Relaxed structures: P63/mmc Mg(0001) on Pm-3n Mo3Si(100)

17 cells of Mg(0001) on 6 of Mo3Si(100), with [7-5-20] along [012]; the film is strained by +2.3% and −3.7% in the plane and +0.3% along its normal. The learned potential PET-MAD placed the film on the substrate, for up to three pairs of terminations. DFT then relaxed up to 6 Å on each side of the interface, with the rest of the substrate held and the rest of the film rigid, and the same atoms of each slab alone.

The interface (Mg85Mo90Si30), relaxed in r2SCAN+rVV10:
205
Lattice="4.8845 9.7689 0 -9.7689 9.7689 0 0 0 38.4" pbc="T T F"
Mo -0.001 2.435 7.43
Mo -4.885 7.32 7.43
Mo -0.001 7.32 7.43
Mo -4.885 12.204 7.43
Mo -0.001 12.204 7.43
Mo -4.885 17.088 7.43
Si 0.001 0 8.443
Si -4.884 4.885 8.443
Si 0.001 4.885 8.443
Si -4.884 9.769 8.443
Si 0.001 9.769 8.443
Si -4.884 14.654 8.443
Mo -2.44 3.66 8.606
Mo -2.439 6.107 8.61
Mo 2.445 6.107 8.61
Mo -7.325 8.544 8.606
Mo -2.44 8.544 8.606
Mo 2.444 8.544 8.606
Mo -7.323 10.992 8.61
Mo -2.439 10.992 8.61
Mo 2.445 10.992 8.61
Mo -7.325 13.429 8.606
Mo -2.44 13.429 8.606
Mo -2.439 15.876 8.61
Mo 0.002 2.442 9.747
Mo -4.882 7.326 9.747
Mo 0.002 7.326 9.747
Mo -4.882 12.211 9.747
Mo 0.002 12.211 9.747
Mo -4.882 17.095 9.747
Si -2.441 2.445 10.983
Mo -3.669 4.885 10.98
Mo -1.217 4.884 10.979
Mo 1.216 4.885 10.98
Si -7.325 7.33 10.983
Si -2.441 7.33 10.983
Si 2.444 7.33 10.983
Mo -8.553 9.769 10.98
Mo -6.101 9.768 10.979
Mo -3.669 9.769 10.98
Mo -1.217 9.768 10.979
Mo 1.216 9.769 10.98
Mo 3.668 9.768 10.979
Si -7.325 12.214 10.983
Si -2.441 12.214 10.983
Mo -6.101 14.653 10.979
Mo -3.669 14.654 10.98
Mo -1.217 14.653 10.979
Mo 0.001 2.44 12.216
Mo -4.883 7.325 12.216
Mo 0.001 7.325 12.216
Mo -4.883 12.209 12.216
Mo 0.002 12.209 12.216
Mo -4.883 17.094 12.216
Si 0 0 13.414
Mo -2.442 3.663 13.414
Si -4.884 4.884 13.414
Si 0 4.884 13.414
Mo -2.442 6.106 13.414
Mo 2.442 6.106 13.414
Mo -7.327 8.548 13.414
Mo -2.442 8.548 13.414
Mo 2.442 8.548 13.414
Si -4.884 9.769 13.414
Si 0 9.769 13.414
Mo -7.327 10.99 13.414
Mo -2.442 10.99 13.414
Mo 2.442 10.99 13.414
Mo -7.327 13.432 13.414
Mo -2.442 13.432 13.414
Si -4.884 14.653 13.414
Mo -2.442 15.874 13.414
Mo -0.012 2.441 14.707
Mo -4.873 7.326 14.722
Mo -0.012 7.325 14.715
Mo -4.87 12.211 14.712
Mo -0.003 12.211 14.737
Mo -4.883 17.094 14.718
Mo -3.653 4.88 15.815
Mo -1.228 4.876 15.833
Mo 1.212 4.871 15.808
Si -7.328 7.338 15.803
Si 2.447 7.314 15.799
Mo -8.549 9.767 15.791
Mo -6.099 9.778 15.808
Mo -3.654 9.774 15.835
Mo -1.229 9.768 15.82
Mo 1.225 9.753 15.798
Mo 3.66 9.761 15.796
Si -7.326 12.212 15.786
Si -2.429 12.216 15.85
Si 2.427 12.204 15.838
Mo -6.108 14.652 15.794
Mo -3.66 14.659 15.798
Mo -1.227 14.664 15.796
Si -2.445 7.324 15.867
Mo -0.016 2.426 17.202
Mo -0.023 7.292 17.211
Mo -4.863 7.356 17.229
Mo -4.87 12.225 17.209
Mo -4.881 17.096 17.246
Mo -0.002 12.205 17.268
Mo 2.39 6 18.114
Mo 2.438 8.474 18.123
Mo -7.286 8.649 18.129
Si 0.024 9.742 18.107
Si 4.862 9.735 18.137
Mo -7.373 11.001 18.097
Mo -7.282 13.413 18.119
Si -4.864 14.689 18.131
Si -0.021 14.663 18.087
Mo -2.428 15.939 18.127
Mo -2.45 3.632 18.203
Si -0.022 4.839 18.21
Mo -2.416 8.582 18.248
Si -4.867 9.81 18.195
Mo 2.447 10.879 18.169
Mo -2.428 11.011 18.228
Mo -2.452 13.535 18.189
Mo -2.469 6.057 18.251
Mg -0.149 1.901 20.119
Mg 0.512 7.008 20.146
Mg -4.777 12.809 20.145
Mg -5.534 7.719 20.237
Mg -5.919 16.112 20.492
Mg -3.85 18.2 20.549
Mg 1.469 11.979 20.631
Mg -4.365 4.977 20.689
Mg -0.659 9.715 20.703
Mg -3.615 10.103 20.75
Mg -1.645 12.483 20.74
Mg 1.781 4.166 20.774
Mg -1.37 4.609 20.758
Mg 2.75 9.294 20.786
Mg -6.75 10.662 20.784
Mg -2.869 15.219 20.788
Mg -2.519 7.333 20.881
Mg -1.595 2.621 23.134
Mg -5.925 6.092 23.149
Mg 2.384 7.244 23.131
Mg -6.15 14.156 23.129
Mg 0.369 4.995 23.227
Mg -0.721 7.822 23.185
Mg -3.979 8.395 23.233
Mg -7.059 8.936 23.21
Mg 4.489 9.568 23.155
Mg 1.226 10.143 23.223
Mg -5.063 11.302 23.171
Mg -8.237 11.883 23.157
Mg 0.096 12.989 23.2
Mg -3.074 13.545 23.248
Mg -4.227 16.476 23.176
Mg -2.777 5.507 23.306
Mg -1.938 10.682 23.282
Mg -0.185 1.607 25.762
Mg 1.826 3.905 25.762
Mg -1.334 4.48 25.762
Mg -4.495 5.054 25.762
Mg 0.677 6.778 25.762
Mg -2.484 7.353 25.762
Mg -5.644 7.928 25.762
Mg 2.688 9.077 25.762
Mg -0.473 9.652 25.762
Mg -3.633 10.226 25.762
Mg -6.794 10.801 25.762
Mg 1.539 11.95 25.762
Mg -1.622 12.525 25.762
Mg -4.782 13.099 25.762
Mg -2.771 15.398 25.762
Mg -5.932 15.973 25.762
Mg -3.92 18.271 25.762
Mg -1.621 2.655 28.363
Mg 0.39 4.953 28.363
Mg -2.771 5.528 28.363
Mg -5.931 6.103 28.363
Mg 2.401 7.252 28.363
Mg -0.759 7.827 28.363
Mg -3.92 8.401 28.363
Mg -7.08 8.976 28.363
Mg 4.412 9.55 28.363
Mg 1.252 10.125 28.363
Mg -1.909 10.7 28.363
Mg -5.069 11.274 28.363
Mg -8.23 11.849 28.363
Mg 0.102 12.998 28.363
Mg -3.058 13.573 28.363
Mg -6.219 14.148 28.363
Mg -4.207 16.446 28.363
Mg -0.182 1.615 30.985
Mg 1.829 3.913 30.985
Mg -1.331 4.488 30.985
Mg -4.492 5.062 30.985
Mg 0.68 6.786 30.985
Mg -2.48 7.361 30.985
Mg -5.641 7.936 30.985
Mg 2.691 9.085 30.985
Mg -0.469 9.66 30.985
Mg -3.63 10.234 30.985
Mg -6.79 10.809 30.985
Mg 1.542 11.958 30.985
Mg -1.618 12.533 30.985
Mg -4.779 13.107 30.985
Mg -2.768 15.406 30.985
Mg -5.928 15.981 30.985
Mg -3.917 18.279 30.985

The strained slab of P63/mmc Mg(0001) alone (Mg85), relaxed in r2SCAN+rVV10:
85
Lattice="4.8845 9.7689 0 -9.7689 9.7689 0 0 0 24" pbc="T T F"
Mg -0.183 1.621 6.784
Mg 1.829 3.922 6.78
Mg -1.331 4.495 6.786
Mg -4.492 5.071 6.784
Mg 0.68 6.795 6.782
Mg -2.482 7.368 6.784
Mg -5.642 7.943 6.784
Mg 2.691 9.093 6.784
Mg -0.471 9.667 6.784
Mg -3.629 10.242 6.781
Mg -6.79 10.816 6.782
Mg 1.54 11.964 6.784
Mg -1.618 12.541 6.782
Mg -4.779 13.115 6.794
Mg -2.768 15.413 6.779
Mg -5.93 15.988 6.779
Mg -3.917 18.286 6.785
Mg -1.627 2.625 9.403
Mg 0.384 4.921 9.406
Mg -2.778 5.497 9.405
Mg -5.941 6.074 9.402
Mg 2.397 7.219 9.403
Mg -0.766 7.794 9.403
Mg -3.926 8.37 9.403
Mg -7.087 8.948 9.403
Mg 4.406 9.521 9.405
Mg 1.246 10.094 9.405
Mg -1.916 10.669 9.403
Mg -5.074 11.243 9.404
Mg -8.234 11.82 9.403
Mg 0.098 12.972 9.403
Mg -3.062 13.544 9.404
Mg -6.22 14.114 9.401
Mg -4.211 16.416 9.403
Mg -0.187 1.597 11.999
Mg 1.824 3.896 11.999
Mg -1.337 4.471 11.999
Mg -4.497 5.045 11.999
Mg 0.674 6.769 11.999
Mg -2.486 7.344 11.999
Mg -5.647 7.919 11.999
Mg 2.686 9.068 11.999
Mg -0.475 9.643 11.999
Mg -3.635 10.217 11.999
Mg -6.796 10.792 11.999
Mg 1.536 11.941 11.999
Mg -1.624 12.516 11.999
Mg -4.785 13.09 11.999
Mg -2.773 15.389 11.999
Mg -5.934 15.964 11.999
Mg -3.923 18.262 11.999
Mg -1.624 2.646 14.6
Mg 0.388 4.944 14.6
Mg -2.773 5.519 14.6
Mg -5.934 6.093 14.6
Mg 2.399 7.243 14.6
Mg -0.762 7.818 14.6
Mg -3.922 8.392 14.6
Mg -7.083 8.967 14.6
Mg 4.41 9.541 14.6
Mg 1.249 10.116 14.6
Mg -1.911 10.691 14.6
Mg -5.072 11.265 14.6
Mg -8.232 11.84 14.6
Mg 0.1 12.989 14.6
Mg -3.06 13.564 14.6
Mg -6.221 14.139 14.6
Mg -4.21 16.437 14.6
Mg -0.184 1.605 17.221
Mg 1.827 3.904 17.221
Mg -1.333 4.479 17.221
Mg -4.494 5.053 17.221
Mg 0.678 6.777 17.221
Mg -2.483 7.352 17.221
Mg -5.643 7.927 17.221
Mg 2.689 9.076 17.221
Mg -0.471 9.65 17.221
Mg -3.632 10.225 17.221
Mg -6.793 10.8 17.221
Mg 1.54 11.949 17.221
Mg -1.621 12.524 17.221
Mg -4.781 13.098 17.221
Mg -2.77 15.397 17.221
Mg -5.931 15.972 17.221
Mg -3.919 18.27 17.221

The interface (Mg85Mo90Si30), relaxed in r2SCAN+rVV10:
205
Lattice="4.8845 9.7689 0 -9.7689 9.7689 0 0 0 38.4" pbc="T T F"
Si -2.443 7.326 7.692
Si 2.441 7.326 7.692
Si -7.327 12.21 7.692
Si -2.443 12.21 7.692
Si 2.441 12.21 7.692
Si -2.443 17.095 7.692
Mo -3.616 4.878 7.808
Mo -1.266 4.885 7.811
Mo 1.268 4.879 7.808
Mo -8.501 9.763 7.808
Mo -6.15 9.769 7.811
Mo -3.616 9.763 7.808
Mo -1.266 9.769 7.811
Mo 1.268 9.763 7.808
Mo 3.618 9.769 7.811
Mo -3.616 14.647 7.808
Mo -6.15 14.653 7.811
Mo -1.266 14.654 7.811
Mo 0 2.441 8.628
Mo -4.884 7.326 8.628
Mo 0 7.326 8.628
Mo -4.884 12.21 8.628
Mo 0 12.21 8.628
Mo -4.884 17.094 8.628
Si 0.002 0.002 10.056
Mo -2.441 3.661 10.066
Si -4.882 4.886 10.056
Si 0.002 4.886 10.056
Mo -2.441 6.11 10.067
Mo 2.443 6.11 10.067
Mo -7.325 8.545 10.066
Mo -2.441 8.545 10.066
Mo 2.443 8.545 10.066
Si -4.882 9.771 10.056
Si 0.002 9.771 10.056
Mo -7.326 10.995 10.067
Mo -2.441 10.995 10.067
Mo 2.443 10.995 10.067
Mo -7.325 13.43 10.066
Mo -2.441 13.43 10.066
Si -4.883 14.655 10.056
Mo -2.441 15.879 10.067
Mo 0.001 2.442 11.196
Mo -4.884 7.326 11.196
Mo 0 7.326 11.196
Mo -4.884 12.211 11.196
Mo 0 12.211 11.196
Mo -4.884 17.095 11.196
Si -2.442 2.442 12.446
Mo -3.663 4.884 12.446
Mo -1.221 4.884 12.446
Mo 1.221 4.884 12.446
Si -7.327 7.327 12.446
Si -2.442 7.327 12.446
Si 2.442 7.327 12.446
Mo -8.548 9.769 12.446
Mo -6.106 9.769 12.446
Mo -3.663 9.769 12.446
Mo -1.221 9.769 12.446
Mo 1.221 9.769 12.446
Mo 3.663 9.769 12.446
Si -7.327 12.211 12.446
Si -2.442 12.211 12.446
Mo -6.106 14.653 12.446
Mo -3.663 14.653 12.446
Mo -1.221 14.653 12.446
Mo -0.001 2.443 13.637
Mo -4.887 7.327 13.638
Mo -0.002 7.329 13.636
Mo -4.883 17.088 13.639
Mo -4.877 12.213 13.657
Mo -0.009 12.208 13.65
Si -9.761 9.764 14.847
Mo -2.448 3.646 14.872
Si -0.01 4.886 14.862
Mo -2.456 6.112 14.871
Mo 2.44 6.12 14.88
Mo -7.319 8.538 14.876
Mo -2.443 8.54 14.886
Mo 2.44 8.53 14.874
Si -4.887 9.777 14.907
Si -0.007 9.772 14.907
Mo -7.325 11.004 14.874
Mo -2.449 10.993 14.899
Mo 2.427 10.996 14.861
Mo -7.318 13.428 14.861
Mo -2.434 13.422 14.904
Si -4.878 14.645 14.903
Si -0.007 14.643 14.905
Mo -2.445 15.878 14.892
Mo -0.004 2.444 16.059
Mo -4.892 7.323 16.073
Mo -0.004 7.328 16.064
Mo -4.871 12.213 16.115
Mo -0.01 12.2 16.112
Mo -4.888 17.087 16.069
Mo 1.211 4.892 17.223
Mo -8.546 9.814 17.25
Mo 3.66 9.751 17.175
Mo -3.631 4.842 17.305
Mo -1.243 4.853 17.255
Mo -3.674 9.723 17.341
Mo -1.234 9.729 17.348
Mo 1.256 9.746 17.312
Mo -6.146 9.799 17.335
Si -7.307 12.261 17.326
Mo -6.135 14.673 17.295
Mo -3.642 14.667 17.347
Si -2.456 7.273 17.367
Si -7.355 7.382 17.368
Si -2.438 12.197 17.401
Si 2.439 12.164 17.369
Mo -1.218 14.69 17.37
Si 2.421 7.321 17.47
Mo 0.01 2.445 18.422
Mo -4.908 7.326 18.388
Mo -0.024 7.313 18.402
Mo -4.929 17.114 18.423
Mo -4.804 12.172 18.495
Mo -0.039 12.246 18.462
Mg -2.615 10.759 19.799
Mg 2.06 4.818 19.916
Mg 3.107 9.808 19.889
Mg -2.21 13.461 19.886
Mg -2.448 7.825 20.027
Mg -7.102 11.737 19.952
Mg -4.839 14.553 20.027
Mg -2.434 16.425 19.969
Mg -2.662 2.854 20.081
Mg -4.473 5.175 20.119
Mg -8.593 9.366 20.115
Mg 0.083 9.951 20.104
Mg -0.858 5.179 20.152
Mg -5.248 9.447 20.166
Mg 1.267 7.467 20.766
Mg -5.584 17.087 21.028
Mg 0.061 2.416 21.061
Mg -4.646 12.094 21.77
Mg -5.501 6.951 22.517
Mg -1.516 11.492 22.649
Mg 1.618 10.831 22.726
Mg -2.482 6.271 22.792
Mg -3.553 9.255 22.846
Mg -6.694 9.838 22.833
Mg -2.713 14.367 22.815
Mg 0.702 5.583 22.942
Mg -0.524 8.567 22.912
Mg 0.416 13.724 22.894
Mg -0.157 0.372 23.005
Mg -7.748 12.611 23.048
Mg -5.879 14.905 22.961
Mg -3.647 17.204 23.048
Mg -1.446 3.465 23.11
Mg 2.616 8.027 23.232
Mg 0.141 2.36 25.517
Mg 2.152 4.659 25.517
Mg -1.009 5.233 25.517
Mg -4.169 5.808 25.517
Mg 1.002 7.532 25.517
Mg -2.158 8.107 25.517
Mg -5.318 8.681 25.517
Mg -8.479 9.256 25.517
Mg 3.014 9.831 25.517
Mg -0.147 10.405 25.517
Mg -3.307 10.98 25.517
Mg -6.468 11.555 25.517
Mg 1.864 12.704 25.517
Mg -1.296 13.278 25.517
Mg -4.457 13.853 25.517
Mg -2.445 16.152 25.517
Mg -5.606 16.726 25.517
Mg -0.146 0.535 28.118
Mg -1.296 3.408 28.118
Mg 0.716 5.707 28.118
Mg -2.445 6.282 28.118
Mg -5.605 6.856 28.118
Mg 2.727 8.006 28.118
Mg -0.434 8.58 28.118
Mg -3.594 9.155 28.118
Mg -6.755 9.729 28.118
Mg 1.578 10.879 28.118
Mg -1.583 11.453 28.118
Mg -4.743 12.028 28.118
Mg -7.904 12.603 28.118
Mg 0.428 13.752 28.118
Mg -2.732 14.327 28.118
Mg -5.893 14.901 28.118
Mg -3.881 17.2 28.118
Mg 0.144 2.368 30.74
Mg 2.155 4.667 30.74
Mg -1.005 5.242 30.74
Mg -4.166 5.816 30.74
Mg 1.006 7.54 30.74
Mg -2.155 8.115 30.74
Mg -5.315 8.689 30.74
Mg -8.476 9.264 30.74
Mg 3.017 9.839 30.74
Mg -0.143 10.413 30.74
Mg -3.304 10.988 30.74
Mg -6.464 11.562 30.74
Mg 1.868 12.712 30.74
Mg -1.293 13.286 30.74
Mg -4.453 13.861 30.74
Mg -2.442 16.16 30.74
Mg -5.602 16.734 30.74
